Relaxed structures from a DFT study of Zn on Si's site next to interstitial F in Si (Fd-3m)

They can include metastable forms, forms that only their symmetry keeps from distorting, and reference structures, such as a clean host or a free molecule. Many lattices were held, and may come from another functional. Learned potentials proposed many of the starting structures, and made any amorphous part.

A supercell with the defect (1 F, 63 Si and 1 Zn atoms, charge -1), relaxed in r2SCAN:
65
Lattice="10.8884 0 0 0 0 10.8885 0 -10.8885 0" pbc="T T T"
Si 0.683 -10.209 0.695
Si 3.387 -7.485 0.698
Si 8.848 -7.498 0.661
Si 0.674 -4.762 0.669
Si 6.106 -4.775 0.694
Si 3.36 -2.1 0.734
Si 8.843 -2.02 0.689
Si 6.155 -10.156 0.765
Si 10.203 -8.848 2.043
Si 2.037 -6.109 2.047
Si 7.486 -6.144 2.031
Si 10.215 -3.394 2.033
Si 4.781 -8.813 2.077
Si 4.744 -3.415 2.059
Si 2.036 -0.713 2.053
Si 7.496 -0.66 2.064
Si 3.406 -10.217 3.398
Si 8.851 -10.208 3.423
Si 0.685 -7.492 3.405
Si 6.111 -7.466 3.43
Si 3.402 -4.765 3.421
Si 8.857 -4.781 3.381
Si 6.128 -2.051 3.397
Si 0.68 -2.031 3.402
Si 7.501 -3.42 4.738
Si 10.248 -0.664 4.733
Si 2.053 -8.856 4.766
Si 7.472 -8.849 4.776
Si 4.744 -6.138 4.764
Si 10.212 -6.132 4.766
Si 2.043 -3.387 4.769
Si 4.774 -0.687 4.761
Si 8.945 -2.077 6.033
Si 0.69 -10.222 6.128
Si 6.128 -10.232 6.143
Si 3.425 -7.513 6.134
Si 8.847 -7.5 6.131
Si 0.7 -4.779 6.127
Si 6.144 -4.825 6.079
Si 3.413 -2.033 6.141
Si 4.772 -3.498 7.409
Si 7.642 -0.706 7.35
Si 4.741 -8.877 7.518
Si 10.211 -8.853 7.49
Si 2.054 -6.144 7.487
Si 7.48 -6.15 7.496
Si 10.232 -3.414 7.483
Si 2.047 -0.659 7.504
Si 6.375 -2.253 8.541
Si 8.852 -10.226 8.849
Si 8.826 -4.752 8.842
Si 3.264 -10.091 8.867
Si 6.115 -7.514 8.862
Si 0.611 -7.423 8.854
Si 3.405 -4.778 8.858
Si 0.695 -2.048 8.852
F 5.41 -1.063 9.112
Si 7.479 -8.869 10.225
Si 1.947 -8.755 10.209
Si 4.76 -6.142 10.216
Si 10.167 -6.085 10.219
Si 2.045 -3.41 10.224
Si 7.484 -3.406 10.231
Si 10.223 -0.683 10.208
Zn 4.321 -0.249 10.658

A supercell with the defect (1 F, 63 Si and 1 Zn atoms, charge -1), relaxed in HSE06:
65
Lattice="10.8884 0 0 0 0 10.8885 0 -10.8885 0" pbc="T T T"
Si 0.686 -10.21 0.693
Si 3.388 -7.488 0.695
Si 8.849 -7.496 0.662
Si 0.673 -4.765 0.67
Si 6.105 -4.775 0.695
Si 3.348 -2.111 0.746
Si 8.844 -2.021 0.688
Si 6.167 -10.147 0.772
Si 10.205 -8.849 2.041
Si 2.039 -6.112 2.045
Si 7.487 -6.143 2.032
Si 10.216 -3.394 2.033
Si 4.785 -8.81 2.078
Si 4.743 -3.419 2.062
Si 2.031 -0.715 2.058
Si 7.5 -0.66 2.067
Si 3.408 -10.217 3.395
Si 8.852 -10.208 3.424
Si 0.686 -7.494 3.404
Si 6.111 -7.463 3.433
Si 3.401 -4.768 3.422
Si 8.857 -4.78 3.381
Si 6.128 -2.051 3.395
Si 0.676 -2.031 3.407
Si 7.501 -3.419 4.738
Si 10.245 -0.663 4.737
Si 2.054 -8.856 4.764
Si 7.473 -8.848 4.774
Si 4.744 -6.137 4.765
Si 10.213 -6.131 4.764
Si 2.043 -3.387 4.768
Si 4.775 -0.687 4.758
Si 8.942 -2.076 6.037
Si 0.688 -10.221 6.126
Si 6.128 -10.23 6.141
Si 3.423 -7.512 6.133
Si 8.848 -7.499 6.13
Si 0.7 -4.779 6.127
Si 6.145 -4.824 6.079
Si 3.412 -2.033 6.138
Si 4.771 -3.497 7.406
Si 7.639 -0.704 7.352
Si 4.742 -8.874 7.513
Si 10.212 -8.851 7.489
Si 2.054 -6.144 7.487
Si 7.48 -6.149 7.495
Si 10.232 -3.414 7.483
Si 2.045 -0.658 7.499
Si 6.374 -2.254 8.542
Si 8.853 -10.224 8.849
Si 8.827 -4.753 8.841
Si 3.26 -10.088 8.857
Si 6.116 -7.514 8.86
Si 0.609 -7.421 8.854
Si 3.405 -4.779 8.857
Si 0.696 -2.048 8.851
F 5.407 -1.075 9.121
Si 7.484 -8.864 10.224
Si 1.947 -8.755 10.204
Si 4.762 -6.142 10.214
Si 10.166 -6.085 10.219
Si 2.041 -3.413 10.224
Si 7.487 -3.409 10.231
Si 10.224 -0.683 10.207
Zn 4.316 -0.246 10.668

A supercell with the defect (1 F, 63 Si and 1 Zn atoms, charge -1), relaxed in PBEsol:
65
Lattice="10.8884 0 0 0 0 10.8885 0 -10.8885 0" pbc="T T T"
Si 0.688 -10.208 0.703
Si 6.201 -10.19 0.725
Si 3.395 -7.492 0.697
Si 8.861 -7.482 0.667
Si 0.693 -4.759 0.663
Si 6.105 -4.776 0.704
Si 3.366 -2.084 0.747
Si 8.857 -2.02 0.695
Si 4.798 -8.849 2.037
Si 10.205 -8.846 2.048
Si 2.045 -6.112 2.045
Si 7.492 -6.14 2.038
Si 10.23 -3.4 2.031
Si 4.744 -3.414 2.065
Si 2.031 -0.711 2.067
Si 7.519 -0.665 2.076
Si 3.416 -10.217 3.392
Si 8.851 -10.196 3.44
Si 0.69 -7.49 3.407
Si 6.106 -7.485 3.405
Si 3.394 -4.759 3.423
Si 8.866 -4.774 3.384
Si 0.668 -2.027 3.415
Si 6.133 -2.05 3.398
Si 4.736 -6.159 4.737
Si 7.507 -3.414 4.743
Si 2.062 -8.855 4.761
Si 7.464 -8.84 4.783
Si 10.217 -6.129 4.768
Si 2.039 -3.379 4.776
Si 4.779 -0.687 4.761
Si 10.238 -0.66 4.755
Si 6.161 -4.865 6.041
Si 0.712 -10.231 6.129
Si 6.123 -10.225 6.15
Si 3.426 -7.513 6.136
Si 8.856 -7.501 6.133
Si 0.7 -4.775 6.134
Si 8.926 -2.067 6.064
Si 3.428 -2.043 6.144
Si 4.79 -3.548 7.366
Si 7.621 -0.683 7.389
Si 4.741 -8.871 7.523
Si 10.229 -8.856 7.482
Si 7.489 -6.151 7.498
Si 2.059 -6.139 7.49
Si 10.23 -3.409 7.493
Si 2.069 -0.665 7.513
Si 6.34 -2.261 8.533
Si 0.596 -7.403 8.85
Si 8.801 -4.723 8.848
Si 8.87 -10.212 8.857
Si 3.258 -10.07 8.882
Si 6.122 -7.511 8.862
Si 3.416 -4.775 8.857
Si 0.703 -2.045 8.856
F 5.164 -1.189 9.005
Si 7.504 -8.85 10.223
Si 1.928 -8.735 10.216
Si 4.765 -6.142 10.217
Si 10.157 -6.058 10.218
Si 2.064 -3.399 10.225
Si 7.457 -3.376 10.249
Si 10.232 -0.68 10.213
Zn 4.334 -0.233 10.667

A supercell with the defect (1 F, 63 Si and 1 Zn atoms, charge -1), relaxed in RPBE:
65
Lattice="10.8884 0 0 0 0 10.8885 0 -10.8885 0" pbc="T T T"
Si 0.687 -10.207 0.701
Si 6.2 -10.172 0.741
Si 3.397 -7.49 0.696
Si 8.857 -7.484 0.665
Si 0.69 -4.758 0.663
Si 6.105 -4.774 0.7
Si 8.855 -2.021 0.69
Si 3.348 -2.095 0.759
Si 10.204 -8.844 2.046
Si 2.045 -6.111 2.043
Si 7.49 -6.139 2.035
Si 10.227 -3.397 2.03
Si 4.799 -8.836 2.051
Si 4.745 -3.414 2.064
Si 2.023 -0.712 2.073
Si 7.517 -0.666 2.073
Si 3.416 -10.216 3.392
Si 8.853 -10.2 3.434
Si 0.691 -7.49 3.404
Si 6.111 -7.478 3.414
Si 3.398 -4.761 3.422
Si 8.865 -4.775 3.381
Si 0.665 -2.029 3.419
Si 6.133 -2.049 3.396
Si 4.739 -6.155 4.743
Si 7.507 -3.416 4.739
Si 2.062 -8.854 4.761
Si 7.469 -8.844 4.78
Si 10.218 -6.129 4.765
Si 2.041 -3.383 4.773
Si 4.779 -0.687 4.761
Si 10.236 -0.66 4.755
Si 6.162 -4.859 6.044
Si 0.707 -10.226 6.128
Si 6.124 -10.225 6.147
Si 3.425 -7.51 6.135
Si 8.857 -7.502 6.131
Si 0.7 -4.775 6.131
Si 8.924 -2.068 6.061
Si 3.426 -2.043 6.141
Si 4.79 -3.543 7.367
Si 7.62 -0.687 7.386
Si 4.742 -8.869 7.52
Si 10.227 -8.854 7.485
Si 7.49 -6.152 7.494
Si 2.057 -6.139 7.49
Si 10.23 -3.409 7.49
Si 2.064 -0.664 7.506
Si 6.351 -2.271 8.533
Si 8.812 -4.734 8.845
Si 8.867 -10.214 8.854
Si 3.254 -10.069 8.868
Si 6.124 -7.511 8.86
Si 0.602 -7.407 8.853
Si 3.417 -4.775 8.853
Si 0.703 -2.045 8.852
F 5.19 -1.2 9.046
Si 7.502 -8.852 10.221
Si 1.934 -8.739 10.214
Si 4.767 -6.141 10.214
Si 10.162 -6.065 10.219
Si 2.06 -3.402 10.22
Si 7.47 -3.39 10.243
Si 10.232 -0.68 10.21
Zn 4.304 -0.21 10.698
